Relaxed point defects in GaN (P63mc)

Each is one defect in a periodic cell, named by the atoms that it adds and removes. Nearby atoms may have rearranged, and its site needn't be the most stable one. Unless it was free, the lattice is the bulk crystal's, which may come from another functional.

One interstitial Fe atom (FeGa36N36, charge +2, atomic moments summing to 3.7 μB), loosely relaxed in r2SCAN:
73
Lattice="9.5494 0 0 4.7747 8.27 0 0 0 10.3669" pbc="T T T"
Fe 0.003 0.001 1.401
N 9.553 1.849 1.926
N 3.214 1.852 1.938
N 6.34 1.853 1.938
N 4.778 4.557 1.937
N 7.957 4.59 1.94
N 11.148 4.589 1.939
N 6.38 7.342 1.925
N 12.725 7.341 1.925
N 9.552 7.354 1.939
Ga 4.777 0.915 2.597
Ga 3.184 3.674 2.597
Ga 6.371 3.674 2.598
Ga 9.552 3.71 2.594
Ga 7.992 6.411 2.593
Ga 11.11 6.411 2.594
Ga 1.738 0.996 2.727
Ga 7.816 0.998 2.727
Ga 4.777 6.265 2.725
N 4.782 0.924 4.538
N 3.193 3.676 4.538
N 6.371 3.676 4.539
N 9.556 3.674 4.529
N 7.962 6.436 4.528
N 11.151 6.436 4.528
N 1.609 0.927 4.603
N 7.954 0.928 4.603
N 4.782 6.421 4.601
Ga 3.217 1.856 5.215
Ga 6.345 1.856 5.216
Ga 9.557 1.857 5.206
Ga 4.781 4.565 5.215
Ga 7.96 4.594 5.172
Ga 11.153 4.594 5.172
Ga 6.388 7.344 5.205
Ga 12.726 7.345 5.204
Ga 9.556 7.359 5.171
N 3.193 1.84 7.147
N 6.359 1.841 7.148
N 9.551 1.842 7.145
N 4.777 4.582 7.147
N 7.954 4.589 7.114
N 11.148 4.589 7.113
N 6.374 7.345 7.144
N 12.729 7.346 7.144
N 9.551 7.356 7.113
Ga 1.602 0.921 7.741
Ga 7.95 0.922 7.742
Ga 9.551 3.696 7.735
Ga 4.777 6.42 7.742
Ga 7.979 6.419 7.735
Ga 11.124 6.42 7.734
Ga 4.776 0.914 7.777
Ga 3.182 3.675 7.777
Ga 6.371 3.676 7.778
N 1.606 0.925 9.709
N 4.781 0.918 9.728
N 7.957 0.925 9.711
N 3.186 3.679 9.727
N 6.374 3.678 9.729
N 9.554 3.727 9.69
N 4.782 6.425 9.711
N 8.007 6.408 9.69
N 11.106 6.41 9.689
Ga 9.557 1.925 10.203
Ga 6.447 7.311 10.204
Ga 12.665 7.31 10.203
Ga 3.198 1.845 10.35
Ga 4.78 4.586 10.35
Ga 6.364 1.844 10.35
Ga 7.957 4.593 10.357
Ga 11.152 4.593 10.355
Ga 9.556 7.36 10.354

One interstitial Fe atom (FeGa36N36, charge +4, atomic moments summing to 3.8 μB), loosely relaxed in r2SCAN:
73
Lattice="9.5494 0 0 4.7747 8.27 0 0 0 10.3669" pbc="T T T"
Ga 3.188 1.849 0.01
Ga 6.349 1.849 0.01
Ga 4.77 4.586 0.009
Ga 7.945 4.598 0.008
Ga 11.149 4.598 0.005
Ga 9.548 7.37 0.004
Fe 9.543 0.014 1.214
N 9.541 1.798 1.945
N 6.319 7.381 1.94
N 12.772 7.383 1.936
N 3.201 1.856 1.957
N 6.332 1.857 1.957
N 4.767 4.569 1.956
N 7.944 4.595 1.952
N 11.14 4.592 1.951
N 9.542 7.362 1.95
Ga 4.765 0.924 2.615
Ga 3.178 3.676 2.616
Ga 6.354 3.677 2.616
Ga 9.54 3.713 2.602
Ga 7.98 6.416 2.601
Ga 11.094 6.412 2.602
Ga 1.721 1.002 2.731
Ga 7.812 1 2.732
Ga 4.768 6.282 2.727
N 9.547 3.675 4.533
N 7.946 6.445 4.53
N 11.146 6.444 4.529
N 1.597 0.932 4.609
N 4.772 0.933 4.553
N 7.946 0.932 4.611
N 3.187 3.679 4.555
N 6.358 3.68 4.555
N 4.772 6.431 4.607
Ga 3.206 1.86 5.233
Ga 6.34 1.861 5.234
Ga 9.549 1.86 5.219
Ga 4.774 4.578 5.233
Ga 7.951 4.601 5.174
Ga 11.151 4.6 5.173
Ga 6.376 7.356 5.217
Ga 9.55 7.371 5.172
Ga 12.72 7.354 5.216
N 7.938 4.594 7.113
N 11.139 4.593 7.111
N 9.54 7.362 7.11
N 3.176 1.841 7.168
N 6.352 1.843 7.168
N 9.539 1.849 7.164
N 4.765 4.59 7.167
N 12.717 7.35 7.16
N 6.362 7.35 7.161
Ga 9.536 3.71 7.73
Ga 7.971 6.418 7.732
Ga 11.1 6.417 7.731
Ga 1.584 0.922 7.754
Ga 4.76 0.914 7.795
Ga 7.938 0.922 7.752
Ga 3.165 3.676 7.795
Ga 6.356 3.676 7.798
Ga 4.763 6.424 7.751
N 4.769 0.922 9.742
N 7.969 0.919 9.749
N 3.175 3.681 9.742
N 6.366 3.683 9.745
N 9.545 3.764 9.688
N 8.018 6.402 9.689
N 11.077 6.405 9.689
N 4.772 6.451 9.745
N 1.562 0.914 9.757
Ga 9.539 1.988 10.17
Ga 6.477 7.285 10.179
Ga 12.618 7.291 10.172

One interstitial Fe atom (FeGa36N36, atomic moments summing to 1.9 μB), loosely relaxed in r2SCAN:
73
Lattice="9.5494 0 0 4.7747 8.27 0 0 0 10.3669" pbc="T T T"
Fe 0.052 0.041 1.57
N 3.203 1.844 1.949
N 6.338 1.845 1.944
N 9.491 1.979 1.88
N 4.771 4.56 1.945
N 7.961 4.593 1.941
N 11.142 4.593 1.939
N 6.455 7.222 1.888
N 9.553 7.347 1.939
N 12.65 7.293 1.915
Ga 4.776 0.907 2.583
Ga 3.177 3.676 2.582
Ga 6.375 3.677 2.578
Ga 9.549 3.715 2.591
Ga 7.994 6.406 2.592
Ga 11.117 6.413 2.589
Ga 1.69 0.969 2.703
Ga 7.871 0.968 2.676
Ga 4.779 6.33 2.673
N 4.783 0.92 4.534
N 3.191 3.678 4.533
N 6.373 3.677 4.531
N 9.557 3.682 4.541
N 7.97 6.432 4.542
N 11.145 6.432 4.538
N 1.623 0.934 4.608
N 7.946 0.932 4.59
N 4.782 6.414 4.588
Ga 3.22 1.856 5.205
Ga 6.353 1.853 5.199
Ga 9.554 1.85 5.185
Ga 4.783 4.573 5.198
Ga 7.96 4.594 5.175
Ga 11.152 4.595 5.177
Ga 6.381 7.346 5.186
Ga 12.731 7.348 5.181
Ga 9.557 7.357 5.177
N 3.2 1.843 7.137
N 6.355 1.843 7.135
N 9.55 1.839 7.126
N 4.777 4.578 7.133
N 7.953 4.588 7.117
N 11.151 4.589 7.12
N 6.371 7.345 7.127
N 12.731 7.346 7.122
N 9.553 7.356 7.121
Ga 1.602 0.921 7.742
Ga 7.95 0.919 7.743
Ga 9.551 3.684 7.747
Ga 4.774 6.421 7.745
Ga 7.969 6.424 7.749
Ga 4.778 0.917 7.785
Ga 3.186 3.674 7.784
Ga 6.369 3.674 7.783
Ga 11.137 6.426 7.752
N 1.621 0.933 9.679
N 4.78 0.919 9.732
N 7.939 0.93 9.679
N 3.188 3.677 9.731
N 6.373 3.678 9.73
N 9.556 3.709 9.683
N 4.777 6.41 9.681
N 7.99 6.419 9.684
N 11.129 6.423 9.692
Ga 9.551 1.879 10.274
Ga 6.404 7.331 10.281
Ga 12.712 7.338 10.295
Ga 3.185 1.837 10.36
Ga 6.373 1.838 10.36
Ga 4.78 4.599 10.36
Ga 7.966 4.597 10.359
Ga 11.145 4.597 10.356
Ga 9.556 7.35 10.356

One interstitial Fe atom (FeGa36N36, charge -2, atomic moments summing to 1.9 μB), loosely relaxed in r2SCAN:
73
Lattice="9.5494 0 0 4.7747 8.27 0 0 0 10.3669" pbc="T T T"
Fe 0.203 0.087 1.644
N 9.337 1.998 1.833
N 6.4 7.054 1.83
N 6.318 1.846 1.939
N 3.24 1.869 1.946
N 4.758 4.54 1.938
N 7.968 4.592 1.941
N 11.143 4.597 1.94
N 12.682 7.326 1.911
N 9.551 7.351 1.94
Ga 4.783 0.908 2.592
Ga 3.179 3.686 2.592
Ga 6.375 3.678 2.573
Ga 9.543 3.702 2.583
Ga 7.981 6.406 2.582
Ga 11.131 6.426 2.581
Ga 7.855 0.974 2.654
Ga 4.769 6.301 2.659
Ga 1.763 1.051 2.779
N 4.785 0.923 4.543
N 3.192 3.681 4.543
N 6.371 3.676 4.529
N 9.557 3.679 4.536
N 7.965 6.438 4.535
N 11.146 6.435 4.53
N 7.951 0.929 4.573
N 4.78 6.413 4.577
N 1.643 0.951 4.666
Ga 3.24 1.869 5.239
Ga 6.363 1.851 5.197
Ga 9.55 1.852 5.192
Ga 4.786 4.577 5.199
Ga 7.962 4.597 5.167
Ga 11.149 4.599 5.172
Ga 6.378 7.345 5.187
Ga 9.558 7.355 5.173
Ga 12.735 7.351 5.176
N 6.362 1.845 7.135
N 9.55 1.841 7.135
N 4.781 4.582 7.135
N 7.956 4.591 7.109
N 11.153 4.594 7.114
N 6.371 7.348 7.131
N 12.732 7.35 7.115
N 9.557 7.358 7.115
N 3.205 1.847 7.162
Ga 7.951 0.916 7.745
Ga 9.552 3.689 7.743
Ga 4.771 6.423 7.743
Ga 7.972 6.424 7.742
Ga 1.6 0.92 7.754
Ga 4.785 0.914 7.785
Ga 3.186 3.681 7.785
Ga 6.374 3.677 7.78
Ga 11.139 6.428 7.752
N 1.608 0.923 9.693
N 4.775 0.915 9.727
N 7.928 0.915 9.674
N 3.181 3.672 9.727
N 6.37 3.676 9.728
N 9.552 3.709 9.674
N 4.755 6.406 9.672
N 7.993 6.412 9.673
N 11.126 6.422 9.692
Ga 9.526 1.88 10.269
Ga 6.395 7.299 10.268
Ga 12.712 7.338 10.308
Ga 3.181 1.833 10.357
Ga 6.366 1.835 10.361
Ga 4.773 4.592 10.359
Ga 7.967 4.595 10.364
Ga 11.141 4.595 10.355
Ga 9.552 7.348 10.356

One interstitial Fe atom (FeGa36N36, charge -1, atomic moments summing to 1.1 μB), loosely relaxed in r2SCAN:
73
Lattice="9.5494 0 0 4.7747 8.27 0 0 0 10.3669" pbc="T T T"
Fe 9.604 0.239 1.614
N 3.235 1.844 1.948
N 6.326 1.837 1.947
N 9.412 2.052 1.863
N 4.772 4.559 1.941
N 7.954 4.606 1.944
N 11.145 4.59 1.941
N 6.411 7.18 1.914
N 12.68 7.247 1.936
N 9.551 7.342 1.943
Ga 4.782 0.9 2.586
Ga 3.182 3.676 2.574
Ga 6.375 3.676 2.569
Ga 9.543 3.736 2.594
Ga 4.778 6.363 2.638
Ga 7.976 6.416 2.588
Ga 11.124 6.411 2.583
Ga 7.837 0.947 2.696
Ga 1.739 0.956 2.713
N 4.787 0.913 4.539
N 3.189 3.677 4.528
N 6.376 3.673 4.527
N 9.557 3.687 4.548
N 7.976 6.426 4.544
N 11.14 6.426 4.539
N 1.644 0.933 4.63
N 7.933 0.928 4.616
N 4.781 6.414 4.571
Ga 9.559 1.844 5.162
Ga 3.23 1.858 5.209
Ga 6.348 1.854 5.206
Ga 4.784 4.575 5.177
Ga 7.96 4.594 5.182
Ga 11.152 4.594 5.182
Ga 6.383 7.34 5.168
Ga 9.558 7.349 5.188
Ga 12.731 7.34 5.17
N 3.21 1.843 7.135
N 6.352 1.842 7.136
N 9.552 1.838 7.11
N 4.78 4.556 7.108
N 7.951 4.59 7.125
N 11.154 4.59 7.126
N 6.371 7.337 7.106
N 9.554 7.349 7.135
N 12.731 7.335 7.107
Ga 1.606 0.913 7.722
Ga 7.952 0.909 7.726
Ga 9.552 3.679 7.749
Ga 4.777 6.4 7.712
Ga 4.78 0.913 7.795
Ga 3.189 3.67 7.788
Ga 6.369 3.669 7.79
Ga 7.956 6.429 7.773
Ga 11.148 6.428 7.775
N 1.632 0.937 9.641
N 7.935 0.925 9.646
N 4.778 6.348 9.619
N 4.784 0.915 9.736
N 3.185 3.665 9.731
N 6.379 3.663 9.734
N 9.556 3.719 9.679
N 7.954 6.443 9.708
N 11.157 6.441 9.715
Ga 9.553 1.869 10.266
Ga 12.805 7.348 10.333
Ga 6.305 7.355 10.331
Ga 3.181 1.824 10.358
Ga 6.388 1.822 10.361
Ga 4.781 4.58 10.357
Ga 7.963 4.609 10.363
Ga 11.15 4.604 10.357
Ga 9.554 7.344 10.356

One interstitial Fe atom (FeGa36N36, charge +1, atomic moments summing to 2.8 μB), loosely relaxed in r2SCAN:
73
Lattice="9.5494 0 0 4.7747 8.27 0 0 0 10.3669" pbc="T T T"
Fe 14.261 8.266 1.489
N 6.365 1.846 1.941
N 3.235 1.858 1.939
N 9.612 1.902 1.92
N 4.79 4.567 1.942
N 7.96 4.593 1.939
N 11.146 4.586 1.94
N 12.662 7.274 1.898
N 6.425 7.351 1.935
N 9.546 7.351 1.938
Ga 4.794 0.911 2.587
Ga 3.189 3.683 2.586
Ga 6.38 3.672 2.589
Ga 9.553 3.709 2.591
Ga 7.985 6.415 2.592
Ga 11.103 6.406 2.589
Ga 1.734 0.993 2.695
Ga 7.861 0.972 2.711
Ga 4.779 6.301 2.71
N 4.785 0.922 4.533
N 3.194 3.678 4.534
N 6.374 3.677 4.535
N 9.556 3.679 4.534
N 7.966 6.433 4.535
N 11.147 6.433 4.532
N 1.616 0.93 4.59
N 7.954 0.928 4.602
N 4.783 6.418 4.601
Ga 3.217 1.854 5.206
Ga 6.35 1.854 5.205
Ga 9.562 1.854 5.194
Ga 4.784 4.568 5.207
Ga 7.962 4.595 5.177
Ga 11.152 4.593 5.172
Ga 6.387 7.35 5.195
Ga 12.727 7.344 5.196
Ga 9.556 7.357 5.173
N 3.193 1.84 7.14
N 6.354 1.843 7.137
N 9.552 1.839 7.133
N 4.776 4.581 7.139
N 7.953 4.59 7.12
N 11.146 4.586 7.115
N 6.37 7.349 7.134
N 12.727 7.345 7.137
N 9.546 7.355 7.116
Ga 1.6 0.92 7.749
Ga 7.949 0.925 7.738
Ga 9.549 3.686 7.745
Ga 4.778 6.421 7.744
Ga 7.967 6.425 7.748
Ga 11.124 6.42 7.738
Ga 4.776 0.914 7.777
Ga 3.182 3.675 7.778
Ga 6.368 3.674 7.78
N 1.612 0.929 9.702
N 4.78 0.918 9.727
N 7.944 0.933 9.685
N 3.186 3.68 9.727
N 6.37 3.678 9.729
N 9.55 3.711 9.692
N 4.781 6.418 9.695
N 7.983 6.418 9.695
N 11.104 6.411 9.684
Ga 12.674 7.318 10.218
Ga 9.56 1.895 10.255
Ga 6.416 7.334 10.274
Ga 3.195 1.844 10.352
Ga 6.369 1.84 10.351
Ga 4.779 4.595 10.354
Ga 7.958 4.596 10.354
Ga 11.145 4.592 10.357
Ga 9.548 7.355 10.355

One interstitial Fe atom (FeGa36N36, charge +3, atomic moments summing to 4.6 μB), loosely relaxed in r2SCAN:
73
Lattice="9.5494 0 0 4.7747 8.27 0 0 0 10.3669" pbc="T T T"
Ga 3.204 1.848 -0.001
Ga 6.359 1.847 0
Fe 9.551 0.005 1.197
N 3.209 1.849 1.946
N 9.555 1.793 1.936
N 6.344 1.851 1.947
N 4.778 4.562 1.946
N 7.953 4.588 1.942
N 11.151 4.587 1.941
N 6.332 7.374 1.932
N 9.551 7.357 1.94
N 12.771 7.37 1.931
Ga 4.776 0.919 2.611
Ga 3.188 3.671 2.611
Ga 6.367 3.672 2.612
Ga 9.551 3.71 2.596
Ga 7.991 6.412 2.596
Ga 11.109 6.41 2.598
Ga 1.732 0.993 2.73
Ga 7.819 0.993 2.731
Ga 4.775 6.272 2.727
N 4.781 0.927 4.547
N 3.195 3.674 4.547
N 6.368 3.674 4.549
N 9.556 3.67 4.525
N 7.957 6.438 4.524
N 11.155 6.438 4.525
N 1.605 0.924 4.606
N 7.957 0.926 4.606
N 4.782 6.424 4.604
Ga 3.214 1.854 5.223
Ga 6.347 1.854 5.224
Ga 9.556 1.857 5.21
Ga 4.781 4.567 5.223
Ga 7.957 4.593 5.164
Ga 11.155 4.592 5.163
Ga 6.386 7.344 5.21
Ga 12.727 7.345 5.21
Ga 9.556 7.362 5.164
N 7.952 4.588 7.106
N 11.151 4.588 7.105
N 9.551 7.358 7.106
N 3.188 1.837 7.161
N 6.364 1.838 7.163
N 9.551 1.844 7.158
N 4.777 4.587 7.162
N 6.374 7.345 7.157
N 12.729 7.346 7.157
Ga 1.599 0.919 7.738
Ga 7.954 0.92 7.74
Ga 9.551 3.708 7.714
Ga 4.777 6.423 7.74
Ga 7.988 6.414 7.715
Ga 11.116 6.414 7.714
Ga 4.776 0.911 7.779
Ga 3.18 3.676 7.778
Ga 6.373 3.676 7.778
N 1.584 0.912 9.742
N 4.782 0.916 9.732
N 7.983 0.912 9.747
N 3.185 3.679 9.731
N 6.376 3.678 9.732
N 9.554 3.757 9.679
N 4.783 6.45 9.744
N 8.03 6.394 9.68
N 11.085 6.398 9.679
Ga 9.559 1.982 10.163
Ga 6.494 7.283 10.17
Ga 12.62 7.281 10.171
Ga 4.781 4.578 10.366
Ga 7.953 4.59 10.364
Ga 11.158 4.592 10.361
Ga 9.556 7.364 10.361
